Relaxed structures: P-3m1 Mg3Nb6O11(0001) on P63/mmc MoSe2(0001)

2 cells of Mg3Nb6O11(0001) on 6 of MoSe2(0001), with [2-1-10] along [1-100]; the film is strained by −4.9% and −4.9% in the plane and +4.9% along its normal. The learned potential PET-MAD placed the film on the substrate, for up to three pairs of terminations. DFT then relaxed up to 6 Å on each side of the interface, with the rest of the substrate held and the rest of the film rigid, and the same atoms of each slab alone.

The interface (18 Mg, 24 Mo, 36 Nb, 66 O and 48 Se atoms), relaxed in r2SCAN+rVV10:
192
Lattice="0 5.733 0 -9.9299 0 0 0 0 61.44" pbc="T T F"
Se -8.27 0.955 6.626
Se -4.96 0.955 6.626
Se -1.65 0.955 6.626
Se -9.925 3.822 6.626
Se -6.615 3.822 6.626
Se -3.305 3.822 6.626
Mo -9.927 1.91 8.281
Mo -6.617 1.91 8.281
Mo -3.307 1.91 8.281
Mo -8.272 4.777 8.281
Mo -4.962 4.777 8.281
Mo -1.652 4.777 8.281
Se -8.273 0.954 9.93
Se -4.963 0.954 9.93
Se -1.653 0.954 9.93
Se -9.928 3.821 9.93
Se -6.617 3.821 9.93
Se -3.308 3.821 9.93
Se -6.62 1.911 13.214
Se -3.31 1.911 13.214
Se 0 1.911 13.214
Se -8.275 4.777 13.214
Se -4.965 4.777 13.214
Se -1.655 4.777 13.214
Mo -8.275 0.956 14.874
Mo -4.965 0.956 14.874
Mo -1.655 0.956 14.874
Mo -6.62 3.822 14.874
Mo -3.31 3.822 14.874
Mo 0 3.822 14.874
Se -6.62 1.911 16.533
Se -3.31 1.911 16.533
Se 0 1.911 16.533
Se -8.275 4.777 16.533
Se -4.965 4.777 16.533
Se -1.655 4.777 16.533
Se -8.275 0.956 19.777
Se -4.965 0.956 19.777
Se -1.655 0.956 19.777
Se -6.62 3.822 19.777
Se -3.31 3.822 19.777
Se 0 3.822 19.777
Mo -6.62 1.911 21.437
Mo -3.31 1.911 21.437
Mo 0 1.911 21.437
Mo -8.275 4.777 21.437
Mo -4.965 4.777 21.437
Mo -1.655 4.777 21.437
Se -8.275 0.956 23.096
Se -4.965 0.956 23.096
Se -1.655 0.956 23.096
Se -6.62 3.822 23.096
Se -3.31 3.822 23.096
Se 0 3.822 23.096
Se -8.298 4.748 26.229
Se -6.646 1.876 26.332
Se -3.33 1.869 26.312
Se -0.017 1.89 26.339
Se -4.988 4.725 26.312
Se -1.692 4.726 26.291
Mo -8.291 0.825 27.957
Mo -4.962 0.887 27.975
Mo -1.702 0.872 27.956
Mo -3.327 3.773 27.985
Mo -9.921 3.884 27.96
Mo -6.7 3.851 27.955
Se -6.618 1.881 29.605
Se -3.324 1.853 29.634
Se -0.038 1.904 29.594
Se -4.997 4.732 29.649
Se -8.3 4.721 29.702
Se -1.679 4.741 29.66
Mg -8.272 0.982 31.568
Mg -1.675 0.977 31.946
Mg -6.601 3.854 31.989
O -9.848 0.964 32.787
O -7.51 2.356 32.8
O -7.48 5.357 32.818
O -4.989 0.98 32.934
O -2.453 2.397 32.944
O -9.924 3.847 32.939
O -2.47 5.302 32.947
O -4.991 3.835 32.967
Nb -9.076 2.331 34.143
Nb -4.076 2.48 34.081
Nb -1.742 3.851 34.079
Nb -4.088 5.204 34.081
Nb -9.068 5.36 34.145
Nb -6.716 0.989 34.151
O -3.328 0.979 35.37
O -5.795 2.409 35.366
O -0.823 2.426 35.376
O -8.286 3.846 35.353
O -5.799 5.288 35.362
O -0.82 5.264 35.377
Nb -9.839 0.98 36.55
Nb -7.5 2.332 36.55
Nb -2.546 2.501 36.552
Nb -4.873 3.846 36.551
Nb -2.548 5.194 36.551
Nb -7.497 5.365 36.551
O -6.718 0.984 37.876
O -1.659 0.977 37.874
O -9.064 2.335 37.885
O -4.097 2.493 37.885
O -6.624 3.844 37.874
O -1.754 3.85 37.876
O -4.099 5.202 37.885
O -9.062 5.36 37.885
Mg -4.975 0.982 38.694
Mg -0.01 3.849 38.694
Mg -8.283 0.981 39.241
Mg -3.318 3.848 39.241
Mg -1.661 0.978 39.792
Mg -6.626 3.844 39.792
O -9.844 0.981 40.6
O -4.982 0.984 40.615
O -7.504 2.334 40.601
O -2.535 2.494 40.596
O -4.879 3.847 40.6
O -0.017 3.851 40.615
O -2.539 5.201 40.601
O -7.5 5.36 40.596
Nb -6.728 0.978 41.935
Nb -9.072 2.348 41.929
Nb -4.097 2.486 41.931
Nb -1.763 3.845 41.935
Nb -4.107 5.215 41.929
Nb -9.062 5.353 41.931
O -3.317 0.982 43.147
O -0.836 2.418 43.146
O -8.282 3.848 43.147
O -5.801 5.284 43.146
O -5.794 2.405 43.15
O -0.829 5.272 43.15
Nb -9.843 0.981 44.357
Nb -7.504 2.346 44.358
Nb -2.531 2.48 44.363
Nb -4.878 3.848 44.357
Nb -2.539 5.212 44.358
Nb -7.496 5.346 44.363
O -6.718 0.984 45.684
O -1.659 0.977 45.681
O -9.064 2.335 45.693
O -4.097 2.493 45.693
O -6.624 3.844 45.681
O -1.754 3.85 45.684
O -4.099 5.202 45.693
O -9.062 5.36 45.693
Mg -4.975 0.982 46.502
Mg -0.01 3.849 46.502
Mg -8.283 0.981 47.048
Mg -3.318 3.848 47.048
Mg -1.661 0.978 47.6
Mg -6.626 3.844 47.6
O -9.844 0.981 48.407
O -4.982 0.984 48.423
O -7.504 2.334 48.409
O -2.535 2.494 48.404
O -4.879 3.847 48.407
O -0.017 3.851 48.423
O -2.539 5.201 48.409
O -7.5 5.36 48.404
Nb -6.718 0.98 49.739
Nb -9.066 2.341 49.743
Nb -4.106 2.489 49.733
Nb -1.752 3.846 49.736
Nb -4.105 5.207 49.734
Nb -9.066 5.353 49.742
O -5.805 2.418 50.938
O -0.843 2.406 50.943
O -8.258 3.849 50.94
O -5.81 5.273 50.933
O -0.839 5.286 50.944
O -3.328 0.983 50.95
Nb -9.866 0.984 52.227
Nb -7.484 2.36 52.227
Nb -2.532 2.48 52.164
Nb -4.909 3.849 52.159
Nb -2.526 5.22 52.163
Nb -7.486 5.342 52.229
O -6.615 0.985 53.373
O -1.682 0.985 53.409
O -9.1 2.404 53.392
O -6.616 3.85 53.439
O -9.104 5.296 53.394
O -4.103 2.503 53.494
O -1.792 3.849 53.52
O -4.102 5.202 53.483
Mg -0.028 3.848 54.185
Mg -4.957 0.983 54.263
Mg -3.361 3.856 54.852

The strained slab of P-3m1 Mg3Nb6O11(0001) alone (18 Mg, 36 Nb and 66 O atoms), relaxed in r2SCAN+rVV10:
120
Lattice="0 5.733 0 -9.9299 0 0 0 0 38.4" pbc="T T F"
Mg -8.225 0.949 7.576
Mg -6.636 3.816 8.104
Mg -1.667 0.95 8.184
O -9.818 0.95 8.79
O -7.504 2.309 8.854
O -7.503 5.323 8.855
O -5.004 0.95 8.992
O -2.51 2.403 8.965
O -4.993 3.816 8.994
O -0.013 3.817 9.006
O -2.511 5.229 8.963
Nb -4.108 2.461 10.15
Nb -4.109 5.171 10.149
Nb -6.725 0.95 10.211
Nb -9.08 2.303 10.195
Nb -1.773 3.817 10.157
Nb -9.08 5.329 10.196
O -3.344 0.95 11.423
O -5.813 2.375 11.426
O -0.837 2.392 11.421
O -8.305 3.817 11.411
O -0.837 5.241 11.422
O -5.813 5.257 11.426
Nb -9.85 0.95 12.604
Nb -7.517 2.299 12.608
Nb -2.56 2.471 12.604
Nb -4.883 3.816 12.61
Nb -2.561 5.162 12.603
Nb -7.516 5.334 12.609
O -1.674 0.946 13.929
O -6.733 0.953 13.931
O -9.078 2.304 13.94
O -4.111 2.462 13.94
O -6.639 3.813 13.929
O -1.768 3.819 13.931
O -4.113 5.17 13.94
O -9.076 5.329 13.94
Mg -4.989 0.951 14.749
Mg -0.024 3.818 14.749
Mg -8.297 0.951 15.296
Mg -3.332 3.817 15.296
Mg -1.675 0.947 15.847
Mg -6.64 3.813 15.847
O -9.858 0.95 16.655
O -4.996 0.954 16.67
O -7.518 2.304 16.656
O -2.549 2.463 16.651
O -4.893 3.816 16.655
O -0.031 3.82 16.67
O -2.553 5.17 16.656
O -7.514 5.329 16.651
Nb -6.742 0.947 17.99
Nb -9.086 2.317 17.984
Nb -4.111 2.455 17.985
Nb -1.777 3.814 17.99
Nb -4.121 5.184 17.984
Nb -9.076 5.322 17.985
O -3.331 0.951 19.202
O -5.808 2.374 19.205
O -0.85 2.387 19.201
O -8.296 3.817 19.202
O -0.843 5.241 19.205
O -5.815 5.253 19.201
Nb -9.857 0.951 20.412
Nb -7.518 2.315 20.413
Nb -2.545 2.449 20.418
Nb -4.892 3.817 20.412
Nb -2.553 5.181 20.413
Nb -7.51 5.315 20.418
O -1.674 0.946 21.736
O -6.733 0.953 21.739
O -9.078 2.304 21.748
O -4.111 2.462 21.748
O -6.639 3.813 21.736
O -1.768 3.819 21.739
O -4.113 5.17 21.748
O -9.076 5.329 21.748
Mg -4.989 0.951 22.556
Mg -0.024 3.818 22.556
Mg -8.297 0.951 23.103
Mg -3.332 3.817 23.103
Mg -1.675 0.947 23.655
Mg -6.64 3.813 23.655
O -9.858 0.95 24.462
O -4.996 0.954 24.478
O -7.518 2.304 24.464
O -2.549 2.463 24.459
O -4.893 3.816 24.462
O -0.031 3.82 24.478
O -2.553 5.17 24.464
O -7.514 5.329 24.459
Nb -6.732 0.949 25.794
Nb -9.08 2.31 25.798
Nb -4.12 2.458 25.788
Nb -1.766 3.815 25.791
Nb -4.119 5.176 25.789
Nb -9.08 5.322 25.797
O -3.342 0.952 27.005
O -5.82 2.387 26.993
O -0.857 2.375 26.998
O -8.272 3.818 26.995
O -5.824 5.242 26.988
O -0.853 5.255 26.999
Nb -2.546 2.449 28.219
Nb -4.923 3.818 28.214
Nb -2.541 5.189 28.218
Nb -9.88 0.953 28.282
Nb -7.499 2.329 28.282
Nb -7.5 5.311 28.284
O -6.629 0.954 29.428
O -9.114 2.373 29.447
O -9.118 5.265 29.449
O -1.696 0.954 29.464
O -4.117 2.472 29.549
O -6.63 3.819 29.494
O -4.116 5.171 29.538
O -1.806 3.818 29.575
Mg -0.042 3.817 30.24
Mg -4.971 0.952 30.318
Mg -3.375 3.825 30.907
